Relaxed surfaces of YZr4N5 (R-3m)

Miller indices refer to the conventional cell with roughly a = 3.3 Å, c = 40.2 Å. A slab's termination, or an adsorbate's site, needn't be the most stable one. Unless it was free, the lattice is the bulk crystal's, which may come from another functional.

A (1 0 -1 10) slab (25 N, 5 Y and 20 Zr atoms), relaxed in r2SCAN:
50
Lattice="3.2809 0 0 0 16.3975 0 0 0 24.7398" pbc="T T F"
Y 1.64 4.887 7.64
N 0 6.714 7.637
N 0 3.132 7.721
N 0 9.906 7.709
N 0 13.141 7.747
N 0 16.333 7.725
Zr 1.64 8.302 7.807
Zr 1.64 1.536 7.896
Zr 1.64 11.532 7.905
Zr 1.64 14.744 7.919
N 1.64 8.296 9.94
Zr 0 3.213 10.04
N 1.64 4.799 10.013
Y 0 6.527 10.027
N 1.64 1.6 10.063
Zr 0 9.924 10.054
N 1.64 11.521 10.077
Zr 0 13.126 10.104
N 1.64 14.754 10.094
Zr 0 16.381 10.083
Zr 1.64 1.61 12.342
N 0 3.237 12.33
N 0 9.945 12.344
Zr 1.64 11.536 12.346
Zr 1.64 4.847 12.394
N 0 6.438 12.395
Y 1.64 8.191 12.37
N 0 13.145 12.41
Zr 1.64 14.772 12.398
N 0 16.39 12.37
N 1.64 1.629 14.645
Zr 0 3.257 14.636
Zr 0 0.002 14.656
N 1.64 4.862 14.662
Zr 0 6.458 14.685
Y 0 9.855 14.713
N 1.64 11.584 14.727
Zr 0 13.17 14.7
N 1.64 14.783 14.676
N 1.64 8.087 14.8
Zr 1.64 1.639 16.821
Zr 1.64 4.851 16.835
Zr 1.64 14.847 16.844
Zr 1.64 8.081 16.933
N 0 0.05 17.014
N 0 3.242 16.993
N 0 6.477 17.031
N 0 13.251 17.019
N 0 9.669 17.103
Y 1.64 11.496 17.1

A (10-17) slab (50 N, 10 Y and 40 Zr atoms), relaxed in r2SCAN:
100
Lattice="6.5619 0 0 -1.6405 14.9374 0 0 0 28.0309" pbc="T T F"
Y -0.001 0.476 7.399
N 1.515 2.013 7.848
N 5.046 2.013 7.846
Zr 3.28 3.357 8.215
Zr -0.001 3.513 8.296
N 1.673 5.021 8.433
N 4.888 5.018 8.439
Zr 0.002 6.601 8.886
Zr 3.277 6.556 8.863
N 1.644 8.164 8.957
N 4.919 8.157 8.969
Zr -0.003 9.703 9.376
Zr 3.283 9.695 9.372
N 1.641 11.284 9.445
N 4.919 11.258 9.447
N 4.921 14.491 9.675
Zr 0.012 12.824 9.765
Zr 3.268 12.822 9.764
N 1.64 14.375 9.994
Y 1.671 1.19 10.062
Y 4.89 1.19 10.063
N 3.281 3.005 10.305
N -0.002 3.035 10.36
Zr 1.643 4.628 10.741
Zr 4.918 4.625 10.739
N -0.005 6.189 11.015
N 3.285 6.19 10.999
Zr 1.638 7.76 11.279
Zr 4.921 7.765 11.297
N -0.001 9.37 11.527
N 3.28 9.37 11.524
Zr 1.64 10.974 11.769
Zr 4.922 10.977 11.762
N 0.003 12.571 11.951
N 3.278 12.571 11.952
Zr 1.64 14.161 12.22
Zr 4.921 14.159 12.168
N 1.646 0.78 12.483
N 4.917 0.781 12.485
Y 0 2.518 12.697
Y 3.281 2.525 12.698
N 1.641 4.254 12.997
N 4.922 4.255 12.993
Zr 0.005 5.831 13.255
Zr 3.275 5.835 13.259
N 1.64 7.416 13.576
N 4.922 7.415 13.565
Zr 0.007 9.026 13.793
Zr 3.273 9.026 13.794
N 1.64 10.62 14.02
N 4.922 10.623 14.011
Zr -0.007 12.217 14.238
Zr 3.289 12.217 14.237
N 1.64 13.828 14.466
N 4.922 13.827 14.455
Zr 1.636 0.475 14.776
Zr 4.927 0.471 14.772
N 0 2.051 15.034
N 3.281 2.051 15.038
Y 1.641 3.788 15.334
Y 4.922 3.781 15.332
N -0.005 5.525 15.548
N 3.286 5.525 15.546
Zr 4.922 7.082 15.811
Zr 1.641 7.084 15.863
N -0.003 8.672 16.08
N 3.284 8.672 16.079
Zr 1.64 10.266 16.268
Zr 4.922 10.269 16.262
N 0.001 11.873 16.504
N 3.281 11.873 16.506
Zr 1.641 13.478 16.734
Zr 4.923 13.483 16.752
N 1.646 0.117 17.016
N 4.918 0.115 17.032
Zr -0.003 1.678 17.29
Zr 3.284 1.68 17.292
N 1.642 3.271 17.671
N 4.922 3.301 17.726
Y -0.03 5.116 17.968
Y 3.312 5.116 17.968
N 4.922 6.868 18.037
Zr -0.012 8.419 18.266
Zr 3.294 8.421 18.267
N 1.64 6.752 18.356
N 1.643 9.985 18.584
N 4.921 9.959 18.585
Zr 0.003 11.54 18.654
Zr 3.278 11.548 18.659
N 1.643 13.086 19.062
N 4.918 13.079 19.073
Zr -0.002 14.642 19.145
Zr 3.285 14.687 19.168
N -0.032 1.284 19.598
N 3.314 1.288 19.592
Zr 1.641 2.793 19.735
Zr 4.922 2.948 19.816
N 0.125 4.292 20.183
N 3.156 4.293 20.185
Y 1.642 5.829 20.632

A (1 0 -1 10) slab (20 N, 4 Y and 16 Zr atoms), relaxed in RPBE:
40
Lattice="3.3055 0 0 0 16.5187 0 0 0 22.4747" pbc="T T F"
N 0 6.759 7.641
N 0 3.128 7.72
Y 1.653 4.938 7.657
N 0 9.983 7.727
N 0 16.449 7.743
Zr 1.653 8.358 7.842
N 0 13.227 7.762
Zr 1.653 1.56 7.892
Zr 1.653 11.593 7.935
Zr 1.653 14.835 7.924
N 1.653 1.613 9.983
N 1.653 4.845 9.97
N 1.653 8.352 9.957
N 1.653 14.856 10.024
Zr 0 3.27 10.113
Y 0 6.576 10.08
Zr 0 9.977 10.12
N 1.653 11.588 10.066
Zr 0 13.214 10.168
Zr 0 16.484 10.152
Zr 1.653 1.633 12.307
Zr 1.653 14.882 12.323
N 0 3.259 12.409
Zr 1.653 4.871 12.355
Y 1.653 8.272 12.395
Zr 1.653 11.577 12.362
N 0 6.495 12.517
N 0 10.003 12.505
N 0 13.234 12.492
N 0 16.51 12.45
Zr 0 3.255 14.539
Zr 0 0.013 14.55
Zr 0 6.49 14.633
Zr 0 13.288 14.583
N 1.653 1.62 14.713
N 1.653 4.865 14.748
N 1.653 14.918 14.732
N 1.653 8.088 14.833
Y 0 9.91 14.817
N 1.653 11.72 14.754

A (1 0 -1 10) slab with O added as an adsorbate (40 N, 1 O, 8 Y and 32 Zr atoms), relaxed in RPBE with the first 40 atoms held:
81
Lattice="6.611 0 0 0 16.5187 0 0 0 22.4747" pbc="T T F"
Y 1.653 4.938 6.407
Y 4.958 4.938 6.407
N 0 6.759 6.391
N 3.305 6.759 6.391
N 0 3.128 6.47
N 3.305 3.128 6.47
N 0 9.983 6.477
N 3.305 9.983 6.477
N 0 13.227 6.512
N 3.305 13.227 6.512
N 0 16.449 6.493
N 3.305 16.449 6.493
Zr 1.653 1.56 6.642
Zr 4.958 1.56 6.642
Zr 1.653 8.358 6.592
Zr 4.958 8.358 6.592
Zr 1.653 11.593 6.685
Zr 4.958 11.593 6.685
Zr 1.653 14.835 6.674
Zr 4.958 14.835 6.674
N 1.653 1.613 8.733
N 4.958 1.613 8.733
N 1.653 4.845 8.72
N 4.958 4.845 8.72
N 1.653 8.352 8.707
N 4.958 8.352 8.707
Y 0 6.576 8.83
Y 3.305 6.576 8.83
N 1.653 11.588 8.816
N 4.958 11.588 8.816
N 1.653 14.856 8.774
N 4.958 14.856 8.774
Zr 0 3.27 8.863
Zr 3.305 3.27 8.863
Zr 0 9.977 8.87
Zr 3.305 9.977 8.87
Zr 0 13.214 8.918
Zr 3.305 13.214 8.918
Zr 0 16.484 8.902
Zr 3.305 16.484 8.902
Zr 1.617 1.586 11.078
Zr 4.994 1.586 11.078
Zr 1.655 4.863 11.1
Zr 4.956 4.863 11.1
Y 1.654 8.27 11.144
Y 4.957 8.27 11.144
Zr 1.653 11.583 11.11
Zr 4.958 11.583 11.11
Zr 1.617 14.918 11.092
Zr 4.994 14.918 11.092
N 0 3.246 11.178
N 3.306 3.234 11.185
N 0 16.512 11.197
N 3.306 16.509 11.226
N 0 6.489 11.271
N 3.306 6.489 11.274
N 0 10.007 11.255
N 3.306 10.007 11.255
N 0 13.242 11.256
N 3.306 13.252 11.261
Zr 3.306 0.01 13.334
Zr 0 3.242 13.306
Zr 3.306 3.249 13.304
Zr 3.306 13.283 13.344
N 1.683 1.642 13.418
N 4.928 1.642 13.419
Zr 0 6.487 13.382
Zr 3.306 6.491 13.384
Zr 0 13.285 13.351
N 1.682 14.881 13.434
N 4.93 14.881 13.434
N 1.65 4.864 13.486
N 4.961 4.864 13.486
N 1.65 11.707 13.502
N 4.962 11.707 13.502
N 1.653 8.081 13.576
N 4.958 8.081 13.576
Y 0 9.91 13.569
Y 3.306 9.912 13.568
Zr 0.001 0.01 13.932
O 0.002 0.005 15.73

A (1 0 -1 10) slab with O added as an adsorbate (40 N, 1 O, 8 Y and 32 Zr atoms), relaxed in RPBE with the first 40 atoms held:
81
Lattice="6.611 0 0 0 16.5187 0 0 0 22.4747" pbc="T T F"
Y 1.653 4.938 6.407
Y 4.958 4.938 6.407
N 0 6.759 6.391
N 3.305 6.759 6.391
N 0 3.128 6.47
N 3.305 3.128 6.47
N 0 9.983 6.477
N 3.305 9.983 6.477
N 0 13.227 6.512
N 3.305 13.227 6.512
N 0 16.449 6.493
N 3.305 16.449 6.493
Zr 1.653 1.56 6.642
Zr 4.958 1.56 6.642
Zr 1.653 8.358 6.592
Zr 4.958 8.358 6.592
Zr 1.653 11.593 6.685
Zr 4.958 11.593 6.685
Zr 1.653 14.835 6.674
Zr 4.958 14.835 6.674
N 1.653 1.613 8.733
N 4.958 1.613 8.733
N 1.653 4.845 8.72
N 4.958 4.845 8.72
N 1.653 8.352 8.707
N 4.958 8.352 8.707
Y 0 6.576 8.83
Y 3.305 6.576 8.83
N 1.653 11.588 8.816
N 4.958 11.588 8.816
N 1.653 14.856 8.774
N 4.958 14.856 8.774
Zr 0 3.27 8.863
Zr 3.305 3.27 8.863
Zr 0 9.977 8.87
Zr 3.305 9.977 8.87
Zr 0 13.214 8.918
Zr 3.305 13.214 8.918
Zr 0 16.484 8.902
Zr 3.305 16.484 8.902
Zr 1.653 1.629 11.049
Zr 4.958 1.631 11.05
Zr 1.653 4.856 11.095
Zr 4.958 4.861 11.092
Zr 4.958 11.547 11.147
Zr 1.653 14.877 11.063
Zr 4.958 14.88 11.059
N 3.306 3.248 11.153
N 6.61 3.248 11.153
Y 1.653 8.296 11.189
Y 4.958 8.309 11.218
Zr 1.653 11.552 11.154
N 3.312 13.24 11.236
N 6.604 13.24 11.236
N 0.002 16.508 11.198
N 3.304 16.508 11.198
N 3.313 6.482 11.271
N 6.603 6.482 11.271
N 3.31 10.017 11.263
N 6.607 10.017 11.263
Zr 0 0.015 13.296
Zr 3.305 0.015 13.296
Zr 3.307 3.221 13.28
Zr 6.609 3.221 13.28
N 1.653 11.848 13.342
Zr 3.306 13.291 13.33
Zr 6.61 13.291 13.33
Zr 0.006 6.468 13.389
Zr 3.3 6.468 13.389
N 4.958 14.932 13.449
N 1.653 1.612 13.462
N 4.958 1.612 13.462
N 1.653 4.827 13.479
N 4.958 4.82 13.465
N 1.653 7.906 13.464
N 1.653 14.927 13.471
N 4.958 11.765 13.559
N 4.958 7.999 13.65
Y 0.103 9.899 13.949
Y 3.203 9.899 13.949
O 1.653 9.962 15.348

A (1 0 -1 10) slab with O added as an adsorbate (40 N, 1 O, 8 Y and 32 Zr atoms), relaxed in RPBE with the first 40 atoms held:
81
Lattice="6.611 0 0 0 16.5187 0 0 0 22.4747" pbc="T T F"
Y 1.653 4.938 6.407
Y 4.958 4.938 6.407
N 0 6.759 6.391
N 3.305 6.759 6.391
N 0 3.128 6.47
N 3.305 3.128 6.47
N 0 9.983 6.477
N 3.305 9.983 6.477
N 0 13.227 6.512
N 3.305 13.227 6.512
N 0 16.449 6.493
N 3.305 16.449 6.493
Zr 1.653 1.56 6.642
Zr 4.958 1.56 6.642
Zr 1.653 8.358 6.592
Zr 4.958 8.358 6.592
Zr 1.653 11.593 6.685
Zr 4.958 11.593 6.685
Zr 1.653 14.835 6.674
Zr 4.958 14.835 6.674
N 1.653 1.613 8.733
N 4.958 1.613 8.733
N 1.653 4.845 8.72
N 4.958 4.845 8.72
N 1.653 8.352 8.707
N 4.958 8.352 8.707
Y 0 6.576 8.83
Y 3.305 6.576 8.83
N 1.653 11.588 8.816
N 4.958 11.588 8.816
N 1.653 14.856 8.774
N 4.958 14.856 8.774
Zr 0 3.27 8.863
Zr 3.305 3.27 8.863
Zr 0 9.977 8.87
Zr 3.305 9.977 8.87
Zr 0 13.214 8.918
Zr 3.305 13.214 8.918
Zr 0 16.484 8.902
Zr 3.305 16.484 8.902
Zr 1.621 1.595 11.068
Zr 4.99 1.595 11.068
Zr 1.654 4.863 11.112
Zr 4.957 4.863 11.112
Zr 1.628 11.604 11.127
Zr 4.982 11.604 11.127
Zr 1.613 14.874 11.077
Zr 4.998 14.874 11.077
N 0 3.25 11.177
N 3.305 3.229 11.169
Y 1.653 8.277 11.153
Y 4.958 8.277 11.153
N 3.305 13.236 11.224
N 3.305 16.511 11.187
N 0 6.49 11.277
N 3.305 6.491 11.276
N 0 10.01 11.271
N 3.305 10.018 11.266
N 0 13.239 11.315
N 0 16.503 11.287
Zr 3.305 0.001 13.278
Zr 0 3.215 13.307
Zr 3.305 3.25 13.295
Zr 3.305 13.28 13.314
N 1.811 14.907 13.256
N 4.8 14.907 13.256
Zr 0 6.483 13.388
Zr 3.305 6.49 13.388
N 1.644 1.591 13.481
N 4.967 1.591 13.481
N 1.656 4.85 13.496
N 4.955 4.85 13.496
N 1.648 11.734 13.539
N 4.963 11.734 13.539
N 1.653 8.086 13.585
N 4.958 8.086 13.585
Y 0 9.933 13.587
Y 3.305 9.919 13.577
Zr 0 13.392 13.615
Zr 0 16.385 13.609
O 0 14.914 15.034

A (1 0 -1 10) slab (40 N, 8 Y and 32 Zr atoms), relaxed in RPBE with the first 40 atoms held:
80
Lattice="6.611 0 0 0 16.5187 0 0 0 22.4747" pbc="T T F"
Y 1.653 4.938 6.407
Y 4.958 4.938 6.407
N 0 6.759 6.391
N 3.305 6.759 6.391
N 0 3.128 6.47
N 3.305 3.128 6.47
N 0 9.983 6.477
N 3.305 9.983 6.477
N 0 13.227 6.512
N 3.305 13.227 6.512
N 0 16.449 6.493
N 3.305 16.449 6.493
Zr 1.653 1.56 6.642
Zr 4.958 1.56 6.642
Zr 1.653 8.358 6.592
Zr 4.958 8.358 6.592
Zr 1.653 11.593 6.685
Zr 4.958 11.593 6.685
Zr 1.653 14.835 6.674
Zr 4.958 14.835 6.674
N 1.653 1.613 8.733
N 4.958 1.613 8.733
N 1.653 4.845 8.72
N 4.958 4.845 8.72
N 1.653 8.352 8.707
N 4.958 8.352 8.707
Y 0 6.576 8.83
Y 3.305 6.576 8.83
N 1.653 11.588 8.816
N 4.958 11.588 8.816
N 1.653 14.856 8.774
N 4.958 14.856 8.774
Zr 0 3.27 8.863
Zr 3.305 3.27 8.863
Zr 0 9.977 8.87
Zr 3.305 9.977 8.87
Zr 0 13.214 8.918
Zr 3.305 13.214 8.918
Zr 0 16.484 8.902
Zr 3.305 16.484 8.902
Zr 1.653 1.631 11.055
Zr 4.958 1.631 11.055
Zr 1.653 4.871 11.105
Zr 4.958 4.871 11.105
Y 1.653 8.27 11.145
Y 4.958 8.27 11.145
Zr 1.653 11.579 11.109
Zr 4.958 11.579 11.109
Zr 1.653 14.88 11.071
Zr 4.958 14.88 11.071
N 0 3.258 11.154
N 3.306 3.258 11.154
N 0 13.234 11.24
N 3.306 13.234 11.24
N 0 16.508 11.196
N 3.306 16.508 11.197
N 0 6.496 11.268
N 3.306 6.495 11.268
N 0 10.005 11.252
N 3.306 10.004 11.252
Zr 0 0.009 13.3
Zr 3.305 0.009 13.3
Zr 0 3.245 13.285
Zr 3.306 3.246 13.285
Zr 0 13.289 13.333
Zr 3.306 13.29 13.333
Zr 0 6.491 13.382
Zr 3.306 6.49 13.382
N 1.653 1.621 13.467
N 4.958 1.621 13.467
N 1.653 4.863 13.494
N 4.958 4.863 13.494
N 1.653 11.715 13.507
N 4.958 11.715 13.507
N 1.653 14.913 13.48
N 4.958 14.913 13.48
N 1.653 8.083 13.583
N 4.959 8.083 13.583
Y 0 9.914 13.565
Y 3.306 9.913 13.565
